Relaxed structures: amorphous Zn50Ga26Al24 oxide

A learned potential made each cell by melting and quenching, and DFT then relaxed it at 0 K.

A cell of the glass, with its volume free (Al11Ga11O55Zn22), relaxed in r2SCAN+rVV10:
99
Lattice="10.5404 0 0 0 10.5404 0 0 0 10.5404" pbc="T T T"
O 2.941 0.273 0.004
Zn 4.954 0.286 0.152
Al 8.571 1.967 0.329
O 7.292 3.173 0.256
O 7.617 6.66 0.349
O 5.212 8.946 0.415
O 4.382 3.504 0.518
O 9.913 3.101 0.567
Zn 2.94 4.842 0.562
O 0.208 10.157 0.641
Zn 7.869 4.882 0.823
O 0.884 5.758 0.861
Al 4.102 7.71 1.011
Ga 6.711 8.036 1.116
Ga 1.962 9.904 1.262
O 10.139 7.712 1.675
O 2.547 8.119 1.766
O 7.801 9.372 1.776
O 5.625 1.054 1.884
O 8.436 1.31 1.96
Ga 9.627 9.49 1.979
O 5.372 7.026 2.091
Zn 4.977 2.859 2.206
Ga 1.452 6.631 2.417
Zn 9.618 2.82 2.574
O 8.548 4.612 2.635
O 2.695 5.155 2.565
Al 7.063 0.268 2.689
O 2.388 0.168 2.833
Zn 9.225 6.503 2.983
Zn 4.461 5.593 3.096
Zn 4.223 0.482 3.378
O 5.838 9.572 3.438
O 10.17 10.243 3.542
O 5.695 4.131 3.618
O 3.803 2.482 3.762
O 0.299 3.082 3.931
Zn 2.104 3.602 3.907
O 0.404 6.557 3.936
Zn 5.917 7.71 3.983
Ga 7.38 4.748 4.107
O 7.584 6.618 4.123
Ga 1.29 10.474 4.286
O 7.44 0.567 4.454
O 4.219 6.807 4.591
Al 4.646 3.466 5.095
O 1.617 8.804 5.055
Zn 3.471 8.514 5.205
Zn 9.062 10.279 5.177
Al 6.158 10.156 5.254
O 4.334 10.263 5.251
Al 0.398 7.59 5.396
Zn 9.751 3.068 5.499
O 3.121 4.414 5.471
O 1.648 1.098 5.611
O 8.026 3.945 5.604
O 9.413 8.431 5.658
O 6.319 8.462 5.907
Zn 7.914 7.313 6.023
O 5.569 4.888 6.109
Al 4.031 5.873 6.151
O 4.845 2.224 6.294
O 9.563 1.219 6.372
Zn 3.373 0.865 6.516
O 0.776 6.549 6.754
O 3.818 7.569 6.959
O 6.541 0.118 7.08
Al 6.994 4.43 7.127
Ga 0.729 1.502 7.215
O 0.302 3.491 7.155
Zn 2.266 3.883 7.394
O 8.11 5.895 7.361
Zn 10.035 5.289 7.485
Ga 5.256 8.814 7.49
Al 5.731 1.588 7.615
Zn 8.249 1.174 7.715
O 7.084 2.748 7.831
O 2.463 2.007 7.899
O 3.411 5.39 7.876
Zn 2.146 7.018 8.025
O 4.018 10.081 7.99
O 0.625 0.024 8.384
O 6.017 7.584 8.626
O 6.069 4.805 8.799
Ga 4.84 6.16 8.895
Zn 2.354 9.752 8.853
Zn 7.923 7.062 8.973
O 5.12 1.659 9.276
O 9.947 5.558 9.442
O 1.579 8.03 9.544
O 9.319 8.403 9.458
Al 9.975 10.034 9.539
O 8.726 0.773 9.58
Zn 2.878 2.112 9.8
Ga 5.769 3.315 9.826
O 1.857 3.753 9.884
Ga 0.029 7.213 10.315
Al 0.327 4.372 10.405
O 3.877 6.42 10.419

A cell of the glass, with its volume free (Al10Ga12O55Zn22), relaxed in r2SCAN+rVV10:
99
Lattice="10.595 0 0 0 10.595 0 0 0 10.595" pbc="T T T"
Ga 8.755 0.825 0.147
Zn 1.69 4.142 0.063
O 7.66 4.055 0.193
O 10.428 4.898 0.744
O 4.57 3.921 0.829
O 9.278 9.819 0.788
Al 9.217 3.637 0.936
Zn 6.227 2.921 1.005
O 4.116 7.876 1.03
Zn 2.69 6.728 1.059
O 0.789 7.317 1.071
O 7.639 1.568 1.443
Zn 0.281 9.182 1.646
Al 2.974 0.268 1.706
Zn 8.024 6.961 1.66
O 6.853 8.402 1.841
O 2.084 4.945 1.907
Al 0.449 5.906 2.178
Al 5.149 8.655 2.169
O 4.665 10.398 2.208
O 2.633 1.933 2.341
Ga 3.456 3.65 2.351
O 1.926 9.7 2.48
Zn 8.146 9.72 2.502
O 8.954 3.522 2.642
O 9.307 6.247 2.831
O 5.526 2.606 2.871
Al 8.262 1.946 3.174
Al 5.397 0.93 3.324
O 9.778 9.01 3.334
O 9.832 1.232 3.472
O 7.081 0.394 3.712
Zn 1.039 1.954 3.717
O 0.97 6.615 3.789
O 4.131 4.416 3.892
O 6.748 5.295 3.883
O 5.012 8.151 3.872
Zn 8.63 4.699 4.121
Al 5.867 3.771 4.259
Ga 9.723 7.429 4.334
Zn 1.779 9.195 4.31
O 7.424 2.712 4.649
Ga 6.204 6.911 4.552
O 1.621 3.616 4.682
Zn 10.056 10.416 4.79
O 4.558 0.862 4.855
O 7.853 7.742 4.913
O 1.356 0.439 5.031
Ga 1.039 5.311 5.081
Zn 4.595 9.532 5.278
Ga 6.982 1.014 5.63
Ga 3.352 4.041 5.557
O 9.816 5.4 5.557
O 10.549 8.346 5.752
O 2.867 8.782 5.852
Zn 2.832 1.138 5.994
O 5.352 3.921 5.98
O 8.561 10.537 6.074
O 2.496 5.635 6.313
O 5.612 6.904 6.332
Ga 7.518 8.888 6.329
O 6.074 9.981 6.433
Zn 3.758 7.198 6.66
O 3.304 2.757 6.875
O 6.519 1.938 7.189
Zn 6.214 5.293 7.154
Zn 9.802 5.061 7.483
Ga 10.01 8.197 7.498
Ga 2.06 9.322 7.54
O 9.887 2.243 7.552
Al 4.961 2.817 7.569
Zn 9.514 0.359 7.75
O 2.846 0.314 7.815
O 8.208 8.221 7.88
Zn 8.048 2.704 8.115
O 7.942 4.761 8.103
O 0.321 9.673 8.148
Zn 1.937 5.922 8.257
O 0.108 6.749 8.298
O 2.935 7.902 8.383
O 5.152 4.316 8.463
Zn 6.115 0.35 8.569
O 0.61 4.4 8.649
O 4.785 1.748 9.049
Ga 0.383 2.619 8.954
O 8.041 0.827 9.053
Al 3.169 1.16 9.329
O 5.74 9.348 9.469
Zn 7.089 8.115 9.621
Al 7.485 5.406 9.719
O 2.002 2.397 9.785
O 2.836 5.625 9.949
O 5.996 6.304 9.876
Zn 3.967 8.813 9.894
Ga 4.596 5.103 9.999
Zn 10.368 6.602 10.168
O 8.437 6.786 10.347
O 9.91 2.319 10.548
O 3.035 10.531 10.579

A cell of the glass, with its volume free (Al11Ga11O55Zn22), relaxed in r2SCAN+rVV10:
99
Lattice="10.5807 0 0 0 10.5807 0 0 0 10.5807" pbc="T T T"
Zn 1.573 1.322 0.166
O 3.791 7.27 0.175
Zn 4.22 1.85 0.403
O 0.873 7.378 0.377
O 10.297 1.398 0.471
O 4.102 3.92 0.476
Zn 9.268 3.101 0.613
Zn 4.924 5.708 0.604
Ga 6.524 0.076 0.697
O 7.305 3.335 1.2
O 9.389 4.918 1.209
O 8.08 7.253 1.16
Zn 2.485 8.483 1.22
O 1.713 5.016 1.258
Ga 7.545 5.379 1.27
Ga 0.175 6.061 1.515
O 8.032 0.257 1.694
O 5.236 0.908 1.718
O 2.521 2.158 1.664
Al 2.899 3.873 1.8
Al 9.689 0.806 2.035
O 5.902 5.543 2.237
Zn 7.473 8.381 2.708
Zn 7.325 2.246 2.764
O 9.306 2.307 2.876
O 2.832 7.794 2.943
O 0.42 0.091 3.031
O 5.767 9.25 3.033
Zn 1.987 1.303 3.346
O 0.211 6.416 3.327
Al 5.343 0.355 3.39
O 3.645 4.336 3.399
O 9.213 8.6 3.549
Al 5.257 5.1 3.776
O 7.438 6.726 3.916
Zn 4.453 8.194 3.905
Zn 10.199 3.556 3.96
O 3.773 0.879 4.089
O 6.68 1.162 4.198
O 1.388 2.996 4.226
Ga 1.677 7.155 4.168
Al 10.307 9.657 4.323
Ga 9.234 6.818 4.363
O 6.183 3.973 4.812
Al 2.579 4.099 4.825
O 9.165 4.873 4.783
O 4.872 6.481 4.854
O 0.986 8.63 5.124
O 1.978 5.708 5.352
Ga 6.587 6.955 5.498
O 3.93 9.253 5.508
O 9.587 0.04 5.596
Al 7.754 4.273 5.618
Zn 7.846 0.979 5.733
Al 3.737 0.38 5.771
O 9.185 7.504 6.144
O 3.299 3.575 6.324
O 6.343 8.545 6.321
Zn 5.237 3.1 6.382
O 8.21 2.796 6.453
O 7.31 5.664 6.627
O 2.319 0.716 6.727
O 5.089 1.146 6.664
Zn 0.309 0.64 6.817
Ga 4.535 8.262 6.94
Ga 1.045 8.365 6.968
Zn 8.091 8.868 7.146
Ga 2.094 5.913 7.226
O 2.769 7.652 7.286
Zn 2.117 2.594 7.531
Al 9.275 6.408 7.586
O 7.662 0.101 7.716
O 0.227 2.319 7.712
O 0.469 6.762 7.726
Al 9.268 3.131 7.873
Ga 5.876 0.41 8.15
O 9.312 4.796 8.114
O 0.725 9.721 8.141
O 5.62 3.689 8.234
Zn 6.456 5.59 8.333
O 5.139 7.014 8.252
O 4.497 9.639 8.45
O 8.28 7.448 8.648
Zn 2.654 10.496 8.641
O 2.429 4.906 8.69
Zn 3.917 3.759 9.066
O 2.935 1.856 9.336
O 8.514 2.482 9.341
Zn 8.886 0.627 9.456
Ga 4.931 8.187 9.637
O 5.953 1.202 9.832
Zn 6.711 3.202 9.869
Zn 0.412 9.03 9.998
O 6.6 5.364 10.206
Zn 2.16 6.069 10.181
Al 8.064 8.143 10.24
O 9.17 9.503 10.169
O 6.439 8.987 10.388
O 2.121 9.943 10.579

A cell of the glass, with its volume free (Al10Ga12O55Zn22), relaxed in r2SCAN+rVV10:
99
Lattice="10.5805 0 0 0 10.5805 0 0 0 10.5805" pbc="T T T"
O 3.122 4.211 0.084
Al 4.682 0.468 0.233
O 2.129 6.987 0.163
Zn 8.672 9.002 0.236
O 4.745 6.019 0.624
O 8.972 2.16 0.714
Zn 1.153 0.258 0.906
O 6.388 3.224 1.046
O 9.976 7.596 1.043
O 7.079 8.737 1.247
O 1.849 2.097 1.342
O 9.583 4.904 1.285
Ga 6.228 7.043 1.272
Zn 3.31 8.306 1.287
O 9.838 10.229 1.323
Zn 3.1 5.27 1.703
Al 8.964 1.001 1.998
O 4.759 0.501 2.075
O 1.942 9.493 2.085
Ga 9.192 6.429 2.315
O 4.918 8.114 2.406
Zn 5.977 2.106 2.539
O 7.396 6.265 2.536
Zn 0.14 8.893 2.523
Ga 6.11 9.692 2.504
Ga 9.909 3.652 2.623
O 7.441 0.573 2.765
Ga 2.094 2.733 3.06
O 9.917 1.901 3.164
O 1.013 4.248 3.222
O 3.11 6.165 3.301
Zn 3.139 10.515 3.306
O 10.258 7.132 3.636
O 3.695 3.288 3.827
O 6.485 3.27 3.948
Ga 7.154 4.977 3.883
O 8.995 4.661 3.972
Zn 1.382 6.119 4.041
O 2.049 1.281 4.186
Zn 4.391 5.073 4.319
O 9.961 9.694 4.334
Zn 5.111 7.742 4.391
O 6.337 9.344 4.381
Zn 8.073 10.188 4.512
Zn 0.271 0.902 4.748
O 5.989 6.042 4.744
O 3.713 9.634 4.88
Al 10.329 8.147 5.122
O 1.42 7.792 5.322
Zn 6.69 2.256 5.535
Zn 9.635 3.799 5.57
Ga 3.526 2.862 5.69
Zn 5.313 10.328 5.835
Al 2.798 8.622 5.958
O 7.677 0.578 6.097
O 4.91 1.714 6.147
O 10.274 2.117 6.058
O 3.993 7.359 6.07
O 4.305 4.535 6.223
O 9.44 7.638 6.511
O 8.018 3.148 6.63
O 0.144 4.898 6.809
Al 9.022 1.329 7
O 2.349 2.792 7.057
Al 4.009 5.986 7.109
O 10.253 10.471 7.204
Ga 9.517 6.091 7.5
O 2.531 9.371 7.544
O 7.664 5.847 7.592
Al 1.462 4.118 7.767
O 5.329 10.256 7.787
Zn 9.323 8.969 7.916
Ga 7.247 4.091 7.961
Zn 4.694 1.717 8.126
O 2.58 5.525 8.119
Ga 1.115 10.215 8.368
O 4.742 6.851 8.571
Zn 4.158 8.947 8.61
O 8.486 1.314 8.716
Zn 7.013 10.483 8.683
O 5.828 3.299 8.812
Zn 6.728 7.106 8.814
O 7.818 8.744 9.028
O 0.959 3.459 9.325
O 10.019 6.166 9.326
O 0.28 8.8 9.301
O 8.409 3.834 9.432
Zn 10.059 2.221 9.625
O 1.187 0.94 9.673
Ga 3.396 6.005 9.767
O 3.795 1.701 9.886
Al 2.251 2.569 10.233
Al 0.465 7.337 10.214
O 6.359 0.745 10.337
Ga 7.372 2.346 10.274
Al 8.791 5.277 10.321
O 4.042 9.456 10.448
Zn 5.117 4.051 10.549
O 7.36 6.275 10.463

A cell of the glass, with its volume free (Al11Ga11O55Zn22), relaxed in r2SCAN+rVV10:
99
Lattice="10.618 0 0 0 10.618 0 0 0 10.618" pbc="T T T"
Zn 3.425 4.169 0.01
Al 10.072 0.594 0.264
O 0.287 9.675 0.493
Zn 2.223 9.951 0.626
O 5.28 0.607 0.712
O 0.483 1.987 0.682
Ga 8.003 5.644 1.06
O 9.148 7.087 1.138
O 0.598 5.029 1.244
O 3.8 5.759 1.208
Al 5.414 9.566 1.23
O 8.687 0.803 1.421
Al 7.732 2.346 1.404
O 8.63 3.884 1.419
O 3.047 2.813 1.567
O 3.743 9.144 1.675
Zn 4.617 1.91 2.108
Al 1.573 2.036 2.128
Zn 2.059 6 2.073
O 6.727 5.974 2.311
O 1.871 0.311 2.53
O 6.605 9.584 2.529
O 6.495 2.418 2.616
Zn 10.035 4.325 2.689
Zn 4.888 5.301 2.677
Al 8.245 10.198 2.668
Ga 9.948 7.409 2.778
O 1.151 7.564 2.856
O 9.571 9.174 3.139
Al 3.283 10.012 3.151
O 0.54 2.924 3.268
O 4.562 0.497 3.524
O 9.45 5.862 3.711
Zn 0.748 9.657 3.848
O 4.754 3.881 3.994
O 2.444 5.299 4.022
O 7.862 0.529 4.078
Al 6.281 3.067 4.232
Ga 7.09 6.114 4.168
Al 6.122 0.127 4.262
O 5.248 6.473 4.436
O 2.793 9.017 4.478
Ga 1.497 3.782 4.615
O 7.39 4.322 4.723
Zn 1.885 7.193 4.758
O 2.441 2.248 4.95
Ga 4.008 5.216 5.232
O 7.996 7.334 5.192
O 0.449 0.229 5.318
Zn 4.436 8.19 5.327
Zn 9.248 0.651 5.368
O 5.979 1.705 5.401
O 5.933 9.393 5.401
Ga 9.723 6.029 5.597
O 0.232 7.481 5.795
Zn 4.132 2.12 5.934
O 0.398 4.555 5.874
Al 1.661 1.178 6.113
O 3.336 6.787 6.13
Al 7.339 8.63 6.171
Zn 8.108 3.879 6.467
O 8.748 2.078 6.601
O 3.826 3.992 6.626
O 8.368 9.966 6.665
O 3.136 0.524 6.859
Zn 7.106 1.127 7.094
O 8.827 5.519 7.121
O 1.149 2.211 7.466
Zn 1.278 4.412 7.649
Ga 0.565 7.603 7.611
O 6.716 7.954 7.695
O 1.114 9.35 7.846
O 6.769 3.416 7.868
Zn 9.747 9.848 8.014
Zn 9.968 2.125 8.095
Zn 5.003 4.149 8.137
Zn 3.35 6.727 8.07
Al 2.745 9.958 8.114
O 3.917 8.655 8.244
O 1.479 6.253 8.356
Zn 8.027 6.7 8.403
O 6.039 0.265 8.472
O 9.601 7.902 8.659
Ga 5.659 9.066 8.706
Zn 2.47 2.004 9.011
O 4.425 5.627 9.209
O 9.497 0.649 9.253
O 9.614 3.668 9.285
O 4.312 2.739 9.386
Ga 7.777 3.827 9.353
O 1.835 3.803 9.502
O 2.733 0.213 9.636
Ga 5.575 1.491 9.782
O 7.402 5.572 9.931
O 7.037 2.505 10.422
Zn 10.072 8.124 10.474
O 5.807 8.474 10.493
Ga 0.331 3.783 10.564
Zn 5.002 6.747 10.612

A cell of the glass, with its volume free (Al10Ga12O55Zn22), relaxed in r2SCAN+rVV10:
99
Lattice="10.6731 0 0 0 10.6731 0 0 0 10.6731" pbc="T T T"
Zn 8.908 10.227 0.004
Zn 1.663 2.089 0.136
Zn 9.613 6.128 0.083
Zn 6.814 1.677 0.338
Ga 4.015 0.248 0.526
O 8.625 1.307 0.645
O 2.953 3.503 0.582
O 4.182 9.064 0.565
Zn 5.941 8.321 0.674
O 9.926 8.735 0.726
Ga 2.122 5.303 1.003
O 1.61 7.098 1.366
O 6.246 3.012 1.619
Ga 7.669 4.147 1.623
Ga 2.903 8.352 1.614
O 0.695 1.548 1.739
Zn 4.416 3.494 1.92
Al 9.657 1.818 1.955
Al 0.268 8.062 2.025
O 9.373 3.552 2.079
O 9.768 6.511 2.103
O 1.449 9.497 2.076
O 3.451 0.736 2.216
O 6.179 7.709 2.519
Al 1.737 0.453 2.625
Zn 8.074 7.295 2.681
O 1.496 4.691 2.771
O 4.071 5.319 2.789
Ga 10.348 4.894 2.971
O 7.32 5.354 2.964
O 6.223 0.088 3.275
O 3.601 8.19 3.311
O 9.159 0.945 3.392
Ga 5.591 6.107 3.364
Zn 4.694 1.208 3.706
Zn 5.271 9.115 3.654
O 3.854 3.025 3.81
O 8.492 8.892 3.787
O 0.58 7.747 3.871
Al 7.837 10.576 3.937
Al 2.824 4.53 3.973
O 1.409 0.604 4.355
Ga 2.328 7.661 4.519
O 9.767 4.545 4.649
Zn 10.246 0.639 5.012
Zn 7.875 4.854 4.955
Ga 9.863 8.27 4.962
O 2.814 5.995 5.116
O 6.234 6.084 5.118
O 5.503 8.737 5.507
O 4.023 0.764 5.557
O 7.998 0.275 5.662
O 2.081 3.794 5.683
Zn 3.665 2.588 5.788
O 8.843 7.002 5.796
Ga 2.376 10.648 5.785
Zn 7.099 7.83 5.891
O 2.605 8.812 5.939
Zn 0.15 3.721 6
O 10.372 9.616 6.054
O 7.302 3.44 6.18
Ga 8.088 1.862 6.599
O 10.046 1.856 6.672
Al 3.012 5.138 6.723
O 4.479 4.046 6.795
Ga 4.267 8.465 6.784
Zn 5.694 5.602 6.886
Zn 8.833 9.841 7.243
O 4.021 6.7 7.417
O 1.766 0.403 7.509
Zn 9.146 6.136 7.496
O 10.293 4.686 7.59
Zn 5.977 3.014 7.738
O 7.26 8.826 7.654
O 7.239 5.944 7.987
Al 0.224 1.117 8.105
O 7.03 1.416 8.067
O 4.272 9.667 8.188
O 2.366 4.894 8.364
Al 2.634 10.074 8.744
Zn 6.095 10.449 8.702
O 9.929 10.464 8.817
Ga 0.709 4.259 8.958
O 1.839 8.52 9.009
Al 7.512 7.901 9.132
O 0.64 2.43 9.186
Zn 2.968 6.992 9.162
O 9.241 7.319 9.159
O 5.669 4.015 9.361
Al 6.766 5.333 9.592
Zn 0.036 8.632 9.554
Zn 3.849 4.353 9.69
O 2.513 0.432 10.146
O 6.356 6.945 10.096
O 5.35 0.911 10.213
O 7.225 9.361 10.191
O 0.551 5.056 10.597
O 8.075 4.889 10.661
O 3.55 6.043 10.667
